Relaxed structures from a DFT study of Si3H8 adsorbed on Si/Ti-terminated C54-TiSi2(131) (axes a < b < c)

They can include metastable forms and reference structures, such as a clean host or a free molecule. Learned potentials proposed many of the starting structures, and made any amorphous part.

A slab (H8Si51Ti24), relaxed in rev-vdW-DF2 with the first 36 atoms held:
83
Lattice="11.2998 0 0 -0.3276 9.7828 0 0 0 25" pbc="T T F"
Ti 2.534 0.134 6.02
Si -0.004 1.211 6
Si 8.731 2.317 6.04
Ti 6.192 3.394 6.02
Si 3.653 4.472 6
Si 1.088 5.578 6.04
Ti 9.849 6.655 6.02
Si 7.311 7.733 6
Si 4.746 8.839 6.04
Si 6.667 0.95 6.575
Si 4.103 2.057 6.615
Ti 1.564 3.134 6.596
Si 10.325 4.211 6.575
Si 7.76 5.317 6.615
Ti 5.221 6.395 6.596
Si 2.682 7.472 6.575
Si 0.117 8.578 6.615
Ti 8.879 9.656 6.596
Si 4.083 0.167 8.302
Si 1.518 1.274 8.342
Ti 10.279 2.351 8.322
Si 7.74 3.428 8.302
Si 5.175 4.535 8.342
Ti 2.636 5.612 8.322
Si 0.098 6.689 8.302
Si 8.832 7.796 8.342
Ti 6.294 8.873 8.322
Si 8.189 1.013 8.918
Ti 5.651 2.09 8.898
Si 3.112 3.168 8.878
Si 0.547 4.274 8.918
Ti 9.308 5.351 8.898
Si 6.769 6.428 8.878
Si 4.204 7.535 8.918
Ti 1.666 8.612 8.898
Si 10.427 9.69 8.878
Si 0.509 2.41 10.619
Si 7.837 8.922 10.61
Si 5.614 0.242 10.676
Ti 3.059 1.314 10.653
Si 9.215 3.486 10.665
Ti 6.691 4.603 10.696
Si 4.196 5.657 10.655
Si 1.648 6.785 10.668
Ti 10.354 7.861 10.673
Si 10.768 5.382 11.068
Si 0.958 0.003 11.222
Ti 9.733 1.042 11.233
Si 7.214 2.145 11.179
Si 4.656 3.2 11.184
Ti 5.766 7.569 11.203
Si 3.232 8.656 11.197
Ti 2.108 4.292 11.257
Si 8.239 6.552 11.273
Ti 7.172 0.3 12.882
Si 2.004 2.412 12.885
Si 8.332 4.565 12.886
Si 4.669 1.353 12.98
Ti 10.823 3.591 12.956
Si 0.957 5.724 12.979
Ti 3.149 6.895 13.043
Si 9.291 8.988 12.968
Si 5.698 5.79 13.074
Si 0.523 8.05 13.062
Ti 2.569 0.027 13.426
Ti 6.236 3.279 13.422
Si 3.741 4.277 13.393
Si 4.845 8.702 13.448
Si -0.007 1.061 13.457
Si 8.711 2.186 13.518
Ti 9.866 6.51 13.476
Si 7.307 7.611 13.509
H 0.174 3.336 14.663
H 2.999 4.012 14.899
Si -0.001 4.918 15.186
Si 2.394 5.554 15.174
H 10.616 6.417 15.242
H 2.481 9.694 15.317
Si 2.759 8.116 15.41
H 1.538 7.747 16.244
H 3.866 8.172 16.415
H 10.919 4.517 16.581
H 2.971 5.535 16.568

A slab (H8Si51Ti24), relaxed in rev-vdW-DF2 with the first 36 atoms held:
83
Lattice="11.2998 0 0 -0.3276 9.7828 0 0 0 25" pbc="T T F"
Ti 2.534 0.134 6.02
Si -0.004 1.211 6
Si 8.731 2.317 6.04
Ti 6.192 3.394 6.02
Si 3.653 4.472 6
Si 1.088 5.578 6.04
Ti 9.849 6.655 6.02
Si 7.311 7.733 6
Si 4.746 8.839 6.04
Si 6.667 0.95 6.575
Si 4.103 2.057 6.615
Ti 1.564 3.134 6.596
Si 10.325 4.211 6.575
Si 7.76 5.317 6.615
Ti 5.221 6.395 6.596
Si 2.682 7.472 6.575
Si 0.117 8.578 6.615
Ti 8.879 9.656 6.596
Si 4.083 0.167 8.302
Si 1.518 1.274 8.342
Ti 10.279 2.351 8.322
Si 7.74 3.428 8.302
Si 5.175 4.535 8.342
Ti 2.636 5.612 8.322
Si 0.098 6.689 8.302
Si 8.832 7.796 8.342
Ti 6.294 8.873 8.322
Si 8.189 1.013 8.918
Ti 5.651 2.09 8.898
Si 3.112 3.168 8.878
Si 0.547 4.274 8.918
Ti 9.308 5.351 8.898
Si 6.769 6.428 8.878
Si 4.204 7.535 8.918
Ti 1.666 8.612 8.898
Si 10.427 9.69 8.878
Si 0.521 2.398 10.623
Si 4.186 5.651 10.642
Si 7.84 8.918 10.619
Si 5.595 0.243 10.672
Ti 3.058 1.316 10.664
Si 9.224 3.514 10.698
Ti 6.705 4.597 10.66
Si 1.633 6.762 10.673
Ti 10.355 7.851 10.655
Si 10.824 5.396 11.131
Si 0.963 0.004 11.233
Ti 9.734 1.053 11.227
Si 7.206 2.143 11.171
Ti 2.103 4.281 11.232
Ti 5.761 7.569 11.201
Si 3.228 8.644 11.208
Si 4.625 3.246 11.253
Si 8.261 6.528 11.279
Si 0.605 7.881 12.843
Ti 7.115 0.265 12.882
Si 4.658 1.264 12.901
Ti 10.769 3.527 12.932
Si 8.28 4.594 12.939
Si 9.233 9 12.944
Si 1.992 2.439 12.993
Si 5.657 5.759 12.986
Ti 3.106 6.8 12.996
Si 0.986 5.483 13.21
Si 0.041 0.953 13.422
Si 8.606 2.184 13.438
Ti 6.181 3.265 13.44
Si 3.739 4.231 13.395
Si 7.262 7.588 13.541
Si 4.784 8.61 13.517
Ti 2.212 9.73 13.486
Ti 9.866 6.534 13.55
H 2.204 6.135 14.518
H 10.683 3.04 14.696
H 9.94 7.808 15.043
Si 2.045 7.802 15.305
Si 10.705 4.597 15.366
H 2.001 9.416 15.392
Si -0.185 7.033 15.772
H 0.702 4.477 16.14
H 9.633 4.247 16.369
H 2.908 7.589 16.516
H 10.677 7.16 17.204

A slab (H8Si51Ti24), relaxed in rev-vdW-DF2 with the first 36 atoms held:
83
Lattice="11.2998 0 0 -0.3276 9.7828 0 0 0 25" pbc="T T F"
Ti 2.534 0.134 6.02
Si -0.004 1.211 6
Si 8.731 2.317 6.04
Ti 6.192 3.394 6.02
Si 3.653 4.472 6
Si 1.088 5.578 6.04
Ti 9.849 6.655 6.02
Si 7.311 7.733 6
Si 4.746 8.839 6.04
Si 6.667 0.95 6.575
Si 4.103 2.057 6.615
Ti 1.564 3.134 6.596
Si 10.325 4.211 6.575
Si 7.76 5.317 6.615
Ti 5.221 6.395 6.596
Si 2.682 7.472 6.575
Si 0.117 8.578 6.615
Ti 8.879 9.656 6.596
Si 4.083 0.167 8.302
Si 1.518 1.274 8.342
Ti 10.279 2.351 8.322
Si 7.74 3.428 8.302
Si 5.175 4.535 8.342
Ti 2.636 5.612 8.322
Si 0.098 6.689 8.302
Si 8.832 7.796 8.342
Ti 6.294 8.873 8.322
Si 8.189 1.013 8.918
Ti 5.651 2.09 8.898
Si 3.112 3.168 8.878
Si 0.547 4.274 8.918
Ti 9.308 5.351 8.898
Si 6.769 6.428 8.878
Si 4.204 7.535 8.918
Ti 1.666 8.612 8.898
Si 10.427 9.69 8.878
Si 0.526 2.407 10.65
Ti 6.717 4.576 10.636
Si 4.188 5.644 10.624
Si 7.829 8.923 10.62
Si 5.607 0.248 10.68
Ti 3.057 1.324 10.656
Si 9.238 3.49 10.668
Si 1.62 6.766 10.688
Ti 10.352 7.866 10.656
Si 10.829 5.394 11.117
Ti 9.738 1.042 11.219
Si 7.218 2.14 11.188
Si 8.244 6.531 11.24
Ti 5.753 7.562 11.183
Si 3.219 8.678 11.2
Si 0.965 0.007 11.263
Si 4.63 3.244 11.269
Ti 2.107 4.288 11.281
Ti 7.154 0.289 12.893
Si 4.674 1.275 12.917
Si 8.315 4.534 12.858
Si 5.719 5.724 12.935
Ti 3.197 6.809 12.912
Si 2.021 2.406 12.972
Ti 10.814 3.586 12.976
Si 0.551 7.982 12.999
Si 9.296 9.008 12.973
Si 0.985 5.654 13.191
Si 3.779 4.255 13.445
Ti 9.822 6.527 13.398
Si -0.02 1.049 13.498
Si 8.726 2.15 13.54
Ti 6.216 3.251 13.453
Si 7.292 7.582 13.457
Si 4.829 8.647 13.457
Ti 2.242 9.729 13.562
H 3.458 6.246 14.624
H 0.111 3.491 14.759
Si 10.797 4.949 15.311
H 9.864 6.313 15.251
Si 2.652 7.625 15.327
H 2.019 9.136 15.384
H 3.721 7.896 16.349
H 9.954 4.326 16.39
Si 1.213 6.126 16.486
H 2.211 5.136 17.021
H 0.485 6.721 17.656

A slab (H8Si51Ti24), relaxed in rev-vdW-DF2 with the first 36 atoms held:
83
Lattice="11.2998 0 0 -0.3276 9.7828 0 0 0 25" pbc="T T F"
Ti 2.534 0.134 6.02
Si -0.004 1.211 6
Si 8.731 2.317 6.04
Ti 6.192 3.394 6.02
Si 3.653 4.472 6
Si 1.088 5.578 6.04
Ti 9.849 6.655 6.02
Si 7.311 7.733 6
Si 4.746 8.839 6.04
Si 6.667 0.95 6.575
Si 4.103 2.057 6.615
Ti 1.564 3.134 6.596
Si 10.325 4.211 6.575
Si 7.76 5.317 6.615
Ti 5.221 6.395 6.596
Si 2.682 7.472 6.575
Si 0.117 8.578 6.615
Ti 8.879 9.656 6.596
Si 4.083 0.167 8.302
Si 1.518 1.274 8.342
Ti 10.279 2.351 8.322
Si 7.74 3.428 8.302
Si 5.175 4.535 8.342
Ti 2.636 5.612 8.322
Si 0.098 6.689 8.302
Si 8.832 7.796 8.342
Ti 6.294 8.873 8.322
Si 8.189 1.013 8.918
Ti 5.651 2.09 8.898
Si 3.112 3.168 8.878
Si 0.547 4.274 8.918
Ti 9.308 5.351 8.898
Si 6.769 6.428 8.878
Si 4.204 7.535 8.918
Ti 1.666 8.612 8.898
Si 10.427 9.69 8.878
Si 5.626 0.216 10.631
Si 0.515 2.401 10.625
Ti 6.718 4.579 10.65
Si 4.184 5.67 10.625
Si 7.845 8.894 10.62
Ti 3.039 1.332 10.698
Si 9.252 3.505 10.681
Si 1.592 6.782 10.682
Ti 10.368 7.849 10.656
Si 3.177 8.65 11.148
Ti 9.734 1.037 11.186
Si 7.215 2.128 11.177
Ti 2.086 4.325 11.219
Si 10.867 5.407 11.168
Si 0.935 0.011 11.268
Si 4.618 3.285 11.271
Si 8.276 6.507 11.264
Ti 5.748 7.57 11.302
Si 4.686 1.305 12.798
Ti 7.167 0.242 12.916
Ti 10.773 3.555 12.882
Si 8.307 4.547 12.935
Ti 3.14 6.785 12.921
Si 0.665 7.876 12.936
Si 9.338 8.987 12.946
Si 1.913 2.507 12.977
Si 5.652 5.676 12.975
Si 8.748 2.127 13.448
Si 3.668 4.236 13.411
Si 1 5.451 13.445
Ti 9.865 6.516 13.44
Si 7.414 7.48 13.434
Si 4.674 8.705 13.432
Ti 2.544 0.095 13.501
Si 11.205 1.088 13.486
Ti 6.164 3.225 13.513
H 7.43 0.459 14.808
H 2.796 6.448 14.758
H 3.052 0.717 15.17
Si 4.503 1.685 15.216
H 5.773 2.841 15.279
Si 3.989 7.393 15.33
Si 5.721 9.663 15.378
H 4.879 6.445 16.076
H 3.247 8.231 16.326
H 3.863 2.392 16.371
H 6.245 8.992 16.616

A slab (H8Si51Ti24), relaxed in rev-vdW-DF2 with the first 36 atoms held:
83
Lattice="11.2998 0 0 -0.3276 9.7828 0 0 0 25" pbc="T T F"
Ti 2.534 0.134 6.02
Si -0.004 1.211 6
Si 8.731 2.317 6.04
Ti 6.192 3.394 6.02
Si 3.653 4.472 6
Si 1.088 5.578 6.04
Ti 9.849 6.655 6.02
Si 7.311 7.733 6
Si 4.746 8.839 6.04
Si 6.667 0.95 6.575
Si 4.103 2.057 6.615
Ti 1.564 3.134 6.596
Si 10.325 4.211 6.575
Si 7.76 5.317 6.615
Ti 5.221 6.395 6.596
Si 2.682 7.472 6.575
Si 0.117 8.578 6.615
Ti 8.879 9.656 6.596
Si 4.083 0.167 8.302
Si 1.518 1.274 8.342
Ti 10.279 2.351 8.322
Si 7.74 3.428 8.302
Si 5.175 4.535 8.342
Ti 2.636 5.612 8.322
Si 0.098 6.689 8.302
Si 8.832 7.796 8.342
Ti 6.294 8.873 8.322
Si 8.189 1.013 8.918
Ti 5.651 2.09 8.898
Si 3.112 3.168 8.878
Si 0.547 4.274 8.918
Ti 9.308 5.351 8.898
Si 6.769 6.428 8.878
Si 4.204 7.535 8.918
Ti 1.666 8.612 8.898
Si 10.427 9.69 8.878
Si 0.515 2.389 10.648
Ti 6.699 4.594 10.643
Si 4.174 5.653 10.617
Si 7.839 8.909 10.613
Si 5.595 0.257 10.682
Ti 3.054 1.324 10.66
Si 9.248 3.5 10.678
Si 1.62 6.771 10.681
Ti 10.361 7.841 10.672
Si 7.212 2.155 11.203
Ti 2.104 4.293 11.181
Si 10.877 5.396 11.173
Ti 5.747 7.573 11.193
Si 3.24 8.668 11.181
Ti 9.729 1.024 11.265
Si 4.618 3.258 11.299
Si 8.26 6.524 11.262
Si 0.636 9.767 11.267
Si 8.291 4.552 12.835
Ti 7.138 0.246 12.871
Si 4.68 1.274 12.891
Si 5.602 5.736 12.928
Ti 3.154 6.811 12.885
Si 0.677 7.81 12.95
Si 2.029 2.475 12.967
Ti 10.773 3.551 12.973
Si 9.275 8.934 12.977
Si 0.065 0.974 13.423
Si 1.152 5.394 13.403
Si 8.625 2.17 13.479
Ti 6.182 3.282 13.531
Si 3.608 4.327 13.509
Ti 9.865 6.449 13.493
Si 7.248 7.541 13.504
Si 4.77 8.623 13.545
Ti 2.226 9.781 13.453
H 11.13 3.135 14.728
H 6.469 4.593 14.977
Si 10.418 4.547 15.353
H 9.804 6.077 15.369
H 6.005 2.367 15.519
Si 6.611 3.614 16.181
H 0.229 4.848 16.32
Si 8.858 3.49 16.827
H 9.196 2.033 16.927
H 5.621 4.158 17.16
H 8.919 4.075 18.208
